Computed properties of Hf5Ga2Si3 (R-3m)

Hf5Ga2Si3 was built from Hf5Ga2C3 (R-3m; itself a constructed crystal) by replacing C by Si.

r2SCAN: meta-GGA DFT (VASP), gave the structure
PBEsol: plane-wave DFT (VASP), relaxed for itself
MACE-MPA-0: machine-learned potential, relaxed for itself

Computing times, on virtual CPUs of a shared AMD EPYC server
Method | k-points | One run
r2SCAN (VASP) | 10×10×10 | 3.3 min on 16 CPUs
PBEsol (VASP) | 10×10×10 | 99 s on 16 CPUs
MACE-MPA-0 | n/a | under 1 s on 1 CPU
One run is the wall time to compute the 10-atom cell from scratch, at fixed geometry with those k-points, plus any analysis of its bands, orbitals and charges, which differs between methods.

The density of states is a broadened average over interpolated bands, and can be 20% or more from the value at the Fermi level itself.

data_Hf5Ga2Si3
_symmetry_space_group_name_H-M 'R-3m'
_symmetry_Int_Tables_number 166
_cell_length_a 3.671
_cell_length_b 3.671
_cell_length_c 50.771
_cell_angle_alpha 90
_cell_angle_beta 90
_cell_angle_gamma 120
loop_
_atom_site_label
_atom_site_fract_x
_atom_site_fract_y
_atom_site_fract_z
Si1 0 0 0.5
Si2 0 0 0.3648
Ga1 0 0 0.0988
Hf1 0 0 0
Hf2 0 0 0.197
Hf3 0 0 0.272

At 0 K, MACE-MPA-0 finds no imaginary vibration in a supercell of 40 atoms.

Property | Method and value
Formation energy (eV/atom) | r2SCAN gives −0.442, PBEsol gives −0.430, MACE-MPA-0 gives −0.421
Volume per atom (Å³) | r2SCAN gives 19.75, PBEsol gives 19.29, MACE-MPA-0 gives 19.92
Bulk modulus (GPa) | MACE-MPA-0 gives 100
Density of states at E_F (states/eV per atom) | r2SCAN gives 0.40, PBEsol gives 0.48

It has no band gap in r2SCAN, and the states at the Fermi level are mainly Hf d.